Relaxed structures: amorphous SiO2/HfO2 with an oxide layer of 75% Ge and 25% Hg

Each slab has the added oxide between SiO2 below and HfO2 above. Learned potentials melted, quenched and relaxed it. DFT then relaxed only its middle, for up to 12 steps.

A slab (Ge6Hf24Hg2O110Si24), relaxed in r2SCAN:
166
Lattice="10.5 0 0 0 10.5 0 0 0 29" pbc="T T F"
O 7.592 0.254 5.243
O 5.003 0.852 5.233
O 8.409 8.034 5.248
O 2.281 0.068 5.519
O 10.147 10.115 5.469
O 7.334 5.437 5.62
O 4.732 4.597 5.683
O 6.743 2.852 5.789
Si 8.635 9.6 5.771
Si 6.46 1.243 5.903
Si 3.574 0.929 6.032
O 3.147 2.494 5.986
O 2.041 4.934 5.957
O 9.927 5.965 6.053
Si 8.407 6.592 6.079
Si 6.264 4.363 6.238
Si 3.355 4.049 6.371
Si 0.918 10.482 6.418
Si 0.693 5.272 6.824
O 0.814 1.424 7.14
O 8.428 9.501 7.38
O 3.861 0.274 7.507
O 6.341 0.931 7.496
O 0.218 3.897 7.489
O 7.872 6.981 7.571
O 0.94 9.397 7.621
O 5.873 8.886 7.687
O 6.105 4.55 7.87
O 3.555 4.084 7.997
O 1.153 6.205 8.052
Si 7.405 8.448 8.075
Si 5.293 10.36 8.148
Si 0.314 2.493 8.23
O 9.287 2.164 8.623
Si 4.897 4.13 8.911
Hg 8.18 4.831 9.136
Si 0.582 9.245 9.23
O 10.262 7.849 9.402
O 1.227 2.466 9.556
O 4.582 5.566 9.606
Si 0.521 6.409 9.566
O 5.048 0.065 9.704
O 7.536 8.47 9.68
O 10.06 10.421 9.681
O 7.462 0.85 9.879
Si 9.035 1.148 9.896
O 10.033 5.194 9.936
O 5.443 3.106 9.976
O 1.879 9.091 10.238
O 7.205 6.147 10.745
Si 6.145 0.589 10.761
O 1.61 6.621 10.786
Si 1.718 2.505 11.128
O 3.22 3.116 11.092
Ge 5.444 5.88 11.05
Si 6.995 7.811 11.065
O 5.347 7.604 11.243
O 9.249 1.834 11.31
Si 1.909 8.051 11.545
O 6.474 9.761 11.607
Si 4.734 3.057 11.692
O 5.563 1.623 11.84
O 1.715 1.073 11.851
O 0.766 3.539 12.006
O 5.295 4.556 12.107
O 0.687 8.564 12.51
Ge 9.735 2.927 12.564
O 3.17 7.893 12.633
O 7.578 7.951 12.603
O 8.372 3.942 12.891
Si 6.779 9.284 13.138
O 4.27 2.944 13.424
Hg 2.975 1.25 13.6
O 7.776 10.382 13.695
O 5.325 9.112 13.831
O 9.889 1.982 14.02
Si 3.831 8.477 14.075
Ge 0.971 8.899 14.201
O 2.635 9.655 14.342
O 9.332 5.928 14.379
Ge 8.101 4.678 14.491
O 6.359 4.984 14.495
Ge 9.087 0.563 14.597
Ge 5.184 3.699 14.823
O 10.494 10.116 14.889
O 0.897 7.423 15.099
O 6.207 2.298 15.187
O 3.865 7.697 15.463
Si 9.962 6.772 15.612
O 3.924 4.152 15.864
O 8.487 3.914 15.974
O 8.943 7.947 16.001
O 8.226 0.797 16.075
Si 6.667 1.402 16.446
O 5.52 0.326 16.847
O 10.222 5.978 17.038
Hf 3.709 7.632 17.535
O 4.992 6.022 17.639
O 2.446 6.071 17.648
O 7.361 2.182 17.726
O 2.416 2.47 17.744
O 2.836 9.592 17.701
O 10.032 2.534 17.833
O 4.914 2.66 17.838
O 10.335 9.647 17.781
Hf 3.801 4.351 17.925
Hf 9.009 4.372 17.855
O 7.818 6.136 17.912
O 7.787 9.601 17.934
Hf 8.961 7.957 18.019
Hf 3.794 0.941 18.051
Hf 9.121 0.762 18.217
O 5.245 8.117 18.865
Hf 1.086 2.615 19.237
Hf 6.326 6.186 19.204
Hf 1.3 9.553 19.209
O 0.029 4.492 19.265
Hf 1.252 6.1 19.273
O 0.026 7.701 19.314
Hf 6.272 2.668 19.382
Hf 6.433 9.647 19.362
O 5.214 0.775 19.517
O 5.233 4.439 19.528
O 0.104 0.81 19.607
O 7.792 4.161 19.588
O 2.577 7.803 19.642
O 2.576 0.784 19.716
O 2.536 4.318 19.68
O 7.822 0.854 19.811
O 7.681 7.855 19.785
O 1.405 2.57 21.381
O 6.654 2.573 21.392
O 1.402 6.074 21.386
O 6.649 6.076 21.398
O 1.401 9.565 21.381
O 6.648 9.569 21.394
O 3.934 2.569 21.582
O 9.181 2.571 21.587
O 3.932 6.069 21.579
O 9.178 6.071 21.586
O 3.93 9.567 21.588
O 9.177 9.566 21.59
Hf 2.82 0.818 21.865
Hf 8.069 0.819 21.876
Hf 2.818 4.319 21.864
Hf 8.066 4.319 21.879
Hf 2.815 7.817 21.867
Hf 8.062 7.819 21.881
Hf 0.158 2.567 22.97
Hf 5.403 2.568 22.976
Hf 0.153 6.068 22.972
Hf 5.398 6.068 22.979
Hf 0.157 9.565 22.971
Hf 5.402 9.567 22.979
O 1.452 0.815 23.335
O 6.699 0.82 23.347
O 1.452 4.314 23.338
O 1.452 7.821 23.345
O 4.256 0.82 23.398
O 9.511 0.819 23.399
O 4.255 4.321 23.396
O 6.698 4.316 23.354
O 9.511 4.321 23.401
O 4.255 7.815 23.398
O 6.698 7.823 23.359
O 9.509 7.816 23.403

A slab (Ge6Hf24Hg2O110Si24), relaxed in r2SCAN:
166
Lattice="10.5 0 0 0 10.5 0 0 0 29" pbc="T T F"
O 1.678 7.81 5.093
O 2.26 10.498 5.326
O 1.025 2.388 5.536
O 1.518 5.007 5.591
O 9.948 6.637 5.559
O 4.038 8.484 5.745
O 7.526 5.428 5.864
Si 1.042 6.544 5.875
Si 2.509 8.99 5.851
Si 2.102 1.363 6.201
O 3.497 2.172 6.191
O 5.216 6.1 6.226
O 5.747 3.474 6.266
Si 0.705 3.779 6.311
O 9.637 4.157 6.284
O 5.687 0.768 6.351
Si 9.001 5.64 6.413
Si 6.244 4.941 6.712
Si 4.978 2.168 6.806
Si 4.938 7.596 6.754
O 6.199 8.6 7.026
O 2.074 9.091 7.404
O 1.365 6.654 7.474
Si 6.011 10.142 7.493
O 1.629 1.094 7.75
O 0.963 3.523 7.913
O 8.922 6.267 7.905
O 4.189 7.248 8.122
O 7.383 0.137 8.16
O 9.574 1.588 8.209
O 6.573 4.87 8.319
O 4.911 2.234 8.449
Si 1.471 7.997 8.399
O 4.709 10.22 8.518
Si 0.591 2.062 8.553
O 10.448 8.305 8.826
Si 8.236 1.189 9.028
Si 6.08 3.392 9.088
Si 9.521 6.985 9.243
O 7.465 2.588 9.319
O 3.204 5.174 9.544
Si 3.639 6.724 9.498
O 2.365 7.705 9.732
O 8.596 0.196 10.213
O 0.579 2.139 10.159
O 10.434 5.97 10.184
O 8.3 7.484 10.2
Si 4.715 10.427 10.202
O 5.427 3.933 10.448
O 3.071 2.911 10.619
O 4.845 6.716 10.561
O 5.804 1.053 10.74
Si 3.869 4.287 10.73
O 3.244 0.381 10.774
O 5.052 9.137 11.143
O 0.428 9.601 11.192
Si 9.47 10.261 11.45
Si 3.075 1.723 11.689
Si 0.266 2.392 11.728
Si 0.042 5.623 11.789
Si 8.209 7.594 11.832
Si 5.135 7.671 11.825
O 10.431 3.971 11.988
O 9.64 1.262 12.164
O 3.705 4.822 12.236
O 6.66 7.372 12.332
O 8.622 9.121 12.258
Ge 5.97 1.677 12.416
O 9.264 6.468 12.416
O 1.644 1.86 12.468
O 1.443 6.122 12.508
O 6.78 3.27 12.726
O 4.254 1.826 12.807
O 3.919 7.319 12.899
Hg 1.325 9.695 12.969
Si 2.974 5.937 13.168
O 6.878 0.571 13.347
Ge 6.962 3.911 14.352
O 10.062 1.773 14.569
Hf 8.359 0.703 14.697
O 2.966 5.482 14.704
O 2.065 10.432 14.703
O 8.181 5.093 14.846
O 9.312 9.396 14.937
O 5.432 4.203 15.206
Ge 1.071 1.416 15.317
O 2.109 2.776 15.319
O 7.351 2.561 15.446
Hf 3.385 4.011 16.137
Hg 2.278 8.993 16.181
O 7.624 0.274 16.385
Ge 9.239 8.459 16.388
O 4.665 2.01 16.511
O 0.142 7.427 16.507
Ge 8.307 5.517 16.608
O 7.949 7.24 16.572
Ge 6.048 3.145 16.741
O 0.54 0.702 16.79
O 7.16 4.494 17.421
O 2.255 4.862 17.648
O 4.771 4.193 17.729
O 9.703 5.153 17.713
O 2.526 7.712 17.722
O 9.214 9.44 17.904
Hf 0.979 6.369 18.037
O 2.596 2.323 18.137
Hf 7.818 0.686 18.249
O 5.941 10.175 18.263
O 2.696 10.361 18.252
O 6.488 2.271 18.385
Hf 4.358 1.131 18.458
O 9.349 2.054 18.644
Hf 0.954 1.174 18.665
Hf 2.666 3.824 19.536
Hf 5.86 4.048 19.54
O 0.677 7.745 19.515
Hf 9.65 3.878 19.557
O 4.335 7.785 19.637
Hf 2.664 8.842 19.583
O 7.69 7.675 19.669
Hf 5.978 8.795 19.715
Hf 9.371 8.658 19.779
O 4.399 2.568 19.88
O 0.899 2.739 19.932
O 0.803 5.176 19.891
O 7.815 4.626 20.077
O 4.257 5.101 20.133
O 0.721 10.268 20.067
O 7.916 10.278 20.089
O 4.278 10.297 20.16
O 2.547 3.893 21.743
O 6.05 3.893 21.744
O 9.55 3.894 21.746
O 2.549 9.143 21.732
O 6.047 9.145 21.732
O 9.55 9.148 21.73
O 2.548 1.169 21.927
O 6.049 1.17 21.93
O 9.549 1.174 21.928
O 2.549 6.417 21.938
O 6.05 6.417 21.936
O 9.55 6.42 21.926
Hf 0.798 0.055 22.214
Hf 4.298 0.053 22.212
Hf 7.799 0.056 22.213
Hf 0.798 5.303 22.227
Hf 4.299 5.303 22.228
Hf 7.8 5.302 22.228
Hf 2.549 2.635 23.322
Hf 6.049 2.635 23.324
Hf 9.549 2.636 23.326
Hf 2.549 7.891 23.319
Hf 6.05 7.892 23.319
Hf 9.55 7.89 23.313
O 0.799 1.486 23.745
O 4.297 1.486 23.743
O 7.799 1.486 23.747
O 0.8 3.929 23.699
O 4.298 3.928 23.697
O 7.798 3.928 23.7
O 0.794 6.741 23.748
O 7.803 6.742 23.748
O 0.798 9.181 23.685
O 4.297 9.182 23.686
O 7.795 9.181 23.682
O 4.299 6.742 23.751

A slab (Ge6Hf24Hg2O110Si24), relaxed in r2SCAN:
166
Lattice="10.5 0 0 0 10.5 0 0 0 29" pbc="T T F"
O 5.72 2.302 5.133
O 0.426 2.668 5.067
O 3.056 2.138 5.19
O 8.345 2.953 5.22
O 6.562 4.777 5.698
Si 6.883 3.196 5.828
Si 9.728 3.36 5.928
Si 4.426 1.811 5.981
Si 1.737 2.535 6.023
O 4.343 6.039 6.022
O 10.031 4.957 6.053
O 3.531 8.483 6.101
O 1.696 6.511 6.201
O 4.562 0.267 6.357
Si 3.181 6.99 6.603
Si 5.746 5.693 6.747
O 1.871 3.975 6.792
Si 0.891 5.282 6.893
O 1.403 1.349 7.099
O 6.633 6.939 7.235
Si 4.098 9.515 7.224
O 4.299 2.592 7.404
O 6.863 2.815 7.423
O 9.836 2.84 7.482
O 9.449 0.381 7.957
Si 0.095 1.511 8.055
O 5.412 4.876 8.108
O 5.341 8.984 8.113
Si 5.512 3.273 8.223
O 3.284 7.019 8.237
O 7.892 8.933 8.285
O 0.522 5.616 8.432
Si 6.588 8.017 8.439
O 2.936 9.624 8.375
Si 8.462 10.208 9.053
Si 2.785 8.259 9.212
O 1.217 7.995 9.464
O 7.288 0.677 9.608
O 0.613 1.639 9.56
O 5.648 2.723 9.74
Si 0.56 6.541 9.736
O 6.464 7.294 9.863
O 9.6 6.919 10.311
O 9.196 9.607 10.372
Si 6.405 1.589 10.627
O 3.572 8.407 10.599
O 1.396 5.796 10.89
Si 0.935 1.843 11.113
Si 9.269 8.225 11.218
O 2.271 2.702 11.327
O 3.978 5.462 11.448
Si 6.608 7.013 11.442
O 5.329 0.7 11.462
O 7.409 2.282 11.707
O 10.188 2.672 11.762
O 6.573 5.417 11.815
O 1.01 0.402 11.878
Si 2.501 5.788 12.045
O 7.911 7.795 11.974
Si 3.895 8.207 12.172
O 5.381 7.608 12.272
O 10.358 8.547 12.37
Si 5.159 4.935 12.465
Ge 8.843 2 12.613
O 4.803 3.353 12.577
O 2.711 7.245 12.765
Si 4.646 0.517 12.934
Ge 3.072 3.032 12.899
Si 0.122 10.053 12.93
O 9.183 0.349 13.103
O 2.159 4.63 13.121
O 4.037 9.526 13.054
O 3.282 1.312 13.243
O 4.99 5.425 14.02
O 5.786 0.865 14.06
O 8.842 2.931 14.104
O 0.781 9.888 14.387
O 3.023 3.149 14.86
Si 5.969 1.402 15.583
Hg 1.575 2.058 15.638
Hf 4.394 4.506 15.619
Ge 8.916 2.299 15.727
O 5.528 2.923 15.844
Hg 0.024 5.516 15.82
O 6.484 8.153 15.795
O 3.709 8.026 16.04
O 7.539 1.323 16.067
O 0.975 7.494 16.124
O 10.261 1.23 16.185
Hf 0.388 9.56 16.284
O 2.44 5.218 16.411
O 5.185 0.364 16.553
O 9.249 3.831 16.563
O 9.062 8.991 16.585
Ge 2.557 6.953 16.698
Ge 7.818 7.83 16.846
Hf 5.128 8.998 16.995
O 2.012 0.047 17.075
O 8.523 6.254 17.099
O 5.222 5.475 17.153
O 6.797 8.382 18.29
O 2.736 6.812 18.45
Hf 8.976 4.74 18.526
O 7.282 3.432 18.595
O 0.672 9.052 18.57
O 0.357 3.566 18.674
O 3.762 9.233 18.717
O 3.728 3.853 18.85
Ge 2.158 10.064 18.783
Hf 5.702 4.816 18.916
O 0.023 6.054 19.041
Hf 1.893 4.95 19.204
O 7.55 5.822 19.506
O 2.103 1.112 19.7
O 5.494 1.266 19.832
O 9.002 1.188 19.912
O 5.182 6.41 19.984
Hf 0.357 7.715 20.133
Hf 7.261 2.169 20.172
Hf 0.117 2.292 20.198
Hf 3.87 2.335 20.197
Hf 3.688 7.711 20.2
Hf 7.054 7.653 20.183
O 9.069 3.671 20.609
O 8.972 8.371 20.552
O 1.959 3.535 20.712
O 5.542 3.625 20.705
O 2.028 6.325 20.661
O 5.461 8.793 20.74
O 2.007 8.971 20.654
O 0.242 2.417 22.316
O 3.744 2.417 22.312
O 7.251 2.415 22.316
O 0.241 7.668 22.305
O 3.743 7.669 22.306
O 7.247 7.664 22.308
O 0.239 4.942 22.508
O 3.741 4.942 22.509
O 7.244 4.941 22.508
O 0.241 10.195 22.499
O 3.745 10.195 22.502
O 7.245 10.192 22.497
Hf 1.989 3.828 22.798
Hf 5.492 3.83 22.8
Hf 8.992 3.824 22.803
Hf 1.991 9.081 22.786
Hf 5.493 9.078 22.789
Hf 8.993 9.075 22.785
Hf 0.241 1.16 23.895
Hf 3.744 1.164 23.895
Hf 7.245 1.157 23.895
Hf 0.24 6.416 23.892
Hf 3.74 6.417 23.892
Hf 7.243 6.414 23.894
O 1.992 0.014 24.314
O 5.497 0.013 24.318
O 8.991 0.009 24.316
O 1.994 2.455 24.27
O 5.491 2.456 24.269
O 8.993 2.452 24.277
O 1.989 5.267 24.322
O 5.492 5.269 24.322
O 8.99 5.265 24.325
O 1.989 7.708 24.258
O 5.488 7.71 24.264
O 8.992 7.707 24.264

A slab (Ge6Hf24Hg2O110Si24), relaxed in r2SCAN:
166
Lattice="10.5 0 0 0 10.5 0 0 0 29" pbc="T T F"
O 8.34 2.939 5.109
O 9.342 5.638 5.348
O 2.795 9.296 5.539
O 4.373 0.968 5.697
O 0.444 3.66 5.707
O 0.24 7.899 5.673
Si 9.357 4.074 5.795
O 2.63 5.498 5.814
O 7.881 7.636 6.07
O 5.598 9.187 6.119
O 5.832 3.13 6.237
Si 9.432 7.019 6.216
Si 4.148 9.952 6.245
O 2.979 3.093 6.314
Si 1.805 4.212 6.439
O 5.072 6.774 6.407
Si 1.552 8.604 6.412
Si 4.413 2.364 6.545
Si 7.42 2.819 6.517
Si 6.339 7.835 6.684
Si 3.541 6.37 6.862
O 8.438 3.956 7.193
O 2.469 7.542 7.277
O 0.802 9.751 7.276
O 7.462 1.465 7.451
O 9.897 6.681 7.756
O 3.784 10.035 7.837
O 1.189 4.68 7.896
O 4.423 2.023 8.134
O 3.766 5.393 8.137
O 6.7 7.83 8.261
Si 0.62 0.262 8.515
O 9.77 1.144 8.501
O 1.883 1.278 8.515
Si 3.447 0.871 8.699
Si 0.252 5.694 8.757
Si 8.202 1.289 8.905
O 6.568 5.299 8.982
Si 4.938 5.228 9.323
O 7.766 10.17 9.332
O 9.423 5.114 9.543
Si 7.152 8.649 9.649
O 1.226 6.424 9.786
Si 7.923 5.709 9.89
O 0.56 9.958 9.915
O 7.997 2.387 10.041
O 4.654 3.839 10.133
O 3.794 0.573 10.214
O 8.03 7.325 10.19
O 4.662 6.418 10.386
O 6.077 8.937 10.842
O 7.625 4.821 11.255
Si 1.482 6.856 11.313
Si 7.725 3.177 11.445
O 1.99 8.395 11.37
Si 1.034 9.706 11.432
Si 4.841 3.422 11.709
Si 3.462 0.781 11.779
O 6.27 2.691 11.935
Si 4.229 6.218 11.947
O 1.881 0.46 12.019
O 2.627 5.971 11.998
O 3.724 2.336 12.139
O 0.095 6.726 12.129
Si 5.437 8.982 12.351
O 10.265 9.355 12.382
O 4.832 4.826 12.528
O 4.401 10.213 12.514
O 8.847 3.025 12.575
O 4.706 7.56 12.677
Si 10.067 7.915 13.151
O 8.515 7.512 13.341
O 6.52 9.222 13.527
Hg 8.548 5.266 13.649
Hg 10.232 2.422 13.94
O 0.468 7.873 14.455
O 6.697 6.305 14.556
Ge 7.165 8.068 14.659
O 3.396 3.451 14.863
O 6.273 3.343 15.105
O 1.268 5.334 15.281
O 1.006 2.337 15.434
O 8.828 4.425 15.695
Ge 1.384 7.056 15.726
O 2.859 7.949 15.699
O 8.7 1.546 15.808
Ge 1.927 3.777 15.764
O 8.377 8.478 15.793
Ge 7.787 2.989 15.886
Ge 4.729 3.096 15.94
Ge 5.866 6.194 16.121
O 5.648 7.957 16.064
O 4.509 1.373 16.203
O 4.443 5.225 16.267
O 0.299 7.24 17.106
O 6.867 5.477 17.369
Hf 3.793 8.362 17.432
O 2.323 3.714 17.507
O 10.484 10.311 17.547
Hf 9.262 8.633 17.56
O 7.655 3.025 17.677
O 2.638 10.085 17.72
O 4.853 3.244 17.815
O 10.184 3.212 17.801
Hf 8.993 4.913 17.887
O 2.6 6.654 17.88
O 7.961 10.227 17.864
Hf 9.243 1.373 17.985
Hf 4.011 1.063 18.098
O 5.094 9.817 18.201
O 8.592 6.87 18.313
Hf 3.929 5.139 18.36
O 4.993 7.017 18.449
Hf 1.148 3.277 19.244
O 0.101 5.164 19.197
Hf 1.251 10.194 19.232
Hf 6.404 3.183 19.335
Hf 6.761 6.562 19.293
Hf 1.167 6.904 19.286
Hf 6.665 10.284 19.342
O 10.489 8.545 19.392
O 0.127 1.44 19.511
O 5.394 1.441 19.545
O 2.615 1.569 19.576
O 7.917 1.508 19.729
O 7.925 4.758 19.685
O 5.388 4.891 19.73
O 2.568 4.853 19.819
O 2.573 8.475 19.76
O 7.387 8.451 19.813
O 1.419 3.197 21.422
O 6.671 3.196 21.412
O 1.421 6.696 21.423
O 6.672 6.696 21.412
O 1.419 10.198 21.423
O 6.67 10.198 21.413
O 3.945 3.192 21.617
O 9.198 3.194 21.612
O 3.946 6.691 21.616
O 9.199 6.694 21.61
O 3.945 10.192 21.617
O 9.197 10.192 21.614
Hf 2.832 1.443 21.909
Hf 8.084 1.443 21.897
Hf 2.832 4.942 21.909
Hf 8.084 4.943 21.897
Hf 2.833 8.442 21.907
Hf 8.085 8.442 21.897
Hf 0.167 3.192 23.005
Hf 5.421 3.191 22.999
Hf 0.167 6.692 23.004
Hf 5.421 6.691 22.998
Hf 0.167 10.191 23.005
Hf 5.421 10.191 22.999
O 1.462 1.446 23.381
O 4.275 1.441 23.43
O 6.714 1.445 23.369
O 9.521 1.442 23.425
O 1.461 4.942 23.38
O 4.274 4.942 23.43
O 6.714 4.944 23.367
O 9.52 4.944 23.426
O 1.462 8.445 23.379
O 4.274 8.441 23.43
O 6.713 8.444 23.367
O 9.52 8.441 23.427

A slab (Ge6Hf24Hg2O110Si24), relaxed in r2SCAN:
166
Lattice="10.5 0 0 0 10.5 0 0 0 29" pbc="T T F"
O 6.88 1.986 5.185
O 9.453 3.037 5.174
O 0.9 5.006 5.278
O 8.8 5.603 5.399
O 7.811 8.13 5.42
O 8.746 0.333 5.558
O 3.539 5.602 5.576
O 6.226 5.941 5.678
O 4.389 0.881 5.837
Si 8.409 1.913 5.76
Si 9.922 4.499 5.794
O 1.839 7.519 5.788
O 4.967 3.49 5.883
Si 2.026 5.938 6.042
Si 7.684 6.596 6.021
Si 5.539 1.998 6.107
O 10.185 8.838 6.107
O 2.057 10.131 6.089
Si 4.941 5.082 6.194
Si 8.664 9.329 6.168
Si 1.22 8.806 6.531
Si 3.386 0.126 6.878
O 8.416 2.32 7.331
O 10.035 4.465 7.423
O 1.813 5.718 7.642
O 7.998 6.759 7.635
O 3.985 9.291 7.564
O 5.978 1.661 7.653
O 8.048 9.364 7.688
O 4.933 5.23 7.798
O 3.024 1.074 8.122
O 1.68 3.224 8.22
O 1.264 8.725 8.153
Si 0.859 4.606 8.337
O 5.887 7.891 8.347
Si 7.259 2.281 8.447
Si 7.469 8.053 8.487
Si 4.512 8.521 8.865
Si 2.788 2.375 9.011
O 6.768 3.691 9.079
Si 5.249 4.311 9.089
O 4.199 3.114 9.153
O 3.584 7.286 9.325
O 7.725 1.112 9.543
O 9.91 9.983 9.461
Si 0.658 8.976 9.598
O 0.411 4.984 9.834
O 7.747 8.736 9.982
Si 8.465 10.265 10.147
O 4.673 9.439 10.228
O 0.392 7.544 10.32
O 4.991 5.238 10.378
O 2.238 2.143 10.493
O 1.734 9.793 10.479
Si 3.892 6.386 10.644
Si 0.85 6.107 10.924
O 2.452 5.882 11.123
O 8.801 0.121 11.71
O 4.568 7.313 11.776
Si 4.487 8.922 11.766
Si 2.279 2.261 12.094
Si 1.671 9.939 12.081
O 0.205 5.903 12.39
O 3.078 9.275 12.517
O 1.527 0.94 12.63
O 3.826 2.122 12.566
O 1.528 3.544 12.642
O 0.382 9.219 12.72
O 5.591 9.536 12.76
Si 9.446 9.957 13.058
O 8.466 8.706 13.315
O 5.565 3.999 13.392
O 6.73 6.683 13.55
Ge 0.606 4.675 13.586
Ge 4.774 2.557 13.951
O 9.552 4.086 14.101
O 5.915 1.27 14.285
O 9.642 0.385 14.361
Ge 6.064 5.313 14.408
Ge 5.234 10.17 14.356
Ge 7.484 7.944 14.455
O 1.569 5.067 14.97
O 3.701 10.184 15.146
O 6.292 9.074 15.291
O 3.909 2.74 15.436
O 7.349 4.803 15.432
O 4.742 5.904 15.351
Hg 2.321 8.748 15.382
Si 8.829 4.194 15.569
O 0.746 7.55 15.761
O 1.087 2.18 15.992
O 8.262 7.66 15.967
Hf 9.838 1.15 16.214
O 8.706 2.716 16.195
O 9.68 5.191 16.522
Ge 2.679 2.424 16.609
Hf 1.113 5.626 16.821
O 8.561 10.155 16.831
Hf 9.882 8.463 17.032
Hf 4.583 5.708 17.298
O 0.599 10.082 17.299
O 2.912 4.063 17.408
Hf 6.915 9.127 17.37
O 5.87 4.282 17.71
O 2.737 6.657 17.659
O 5.751 7.369 17.798
O 5.844 0.172 17.939
O 2.774 1.267 17.95
O 0.323 7.153 18.276
O 8.394 8.192 18.477
O 10.031 1.616 18.606
O 0.737 4.294 18.564
Hg 8.509 6.136 18.745
Hf 1.208 0.56 18.997
O 8.308 4.126 19.247
Hf 2.749 3.991 19.528
O 4.309 5.349 19.457
Hf 1.962 7.493 19.453
O 3.731 8.364 19.547
Hf 6.065 4.005 19.608
Hf 5.397 0.802 19.729
O 4.34 2.63 19.678
Hf 10.041 3.297 19.674
Hf 5.446 7.559 19.844
O 1.361 9.372 20.075
O 6.794 2.091 20.184
O 1.498 2.353 20.213
O 6.336 9.319 20.158
O 1.848 5.703 20.314
O 6.632 5.869 20.3
O 0.13 0.502 21.882
O 5.381 0.505 21.885
O 0.129 3.997 21.878
O 5.379 4.002 21.886
O 0.127 7.501 21.878
O 5.379 7.502 21.885
O 2.66 0.501 22.076
O 7.91 0.507 22.08
O 2.659 4.004 22.073
O 7.908 4.005 22.079
O 2.659 7.502 22.078
O 7.909 7.506 22.085
Hf 1.545 2.252 22.359
Hf 6.794 2.255 22.369
Hf 1.546 5.751 22.36
Hf 6.797 5.754 22.37
Hf 1.547 9.252 22.361
Hf 6.797 9.256 22.368
Hf 4.132 0.502 23.468
Hf 9.384 0.504 23.468
Hf 4.13 4.002 23.468
Hf 9.384 4.002 23.466
Hf 4.133 7.501 23.47
Hf 9.386 7.502 23.469
O 0.182 2.253 23.838
O 5.43 2.252 23.845
O 0.182 5.75 23.834
O 5.431 5.753 23.844
O 0.182 9.247 23.837
O 5.431 9.252 23.841
O 2.987 2.255 23.884
O 8.239 2.256 23.893
O 2.987 5.752 23.89
O 8.241 5.753 23.895
O 2.988 9.253 23.891
O 8.241 9.258 23.895
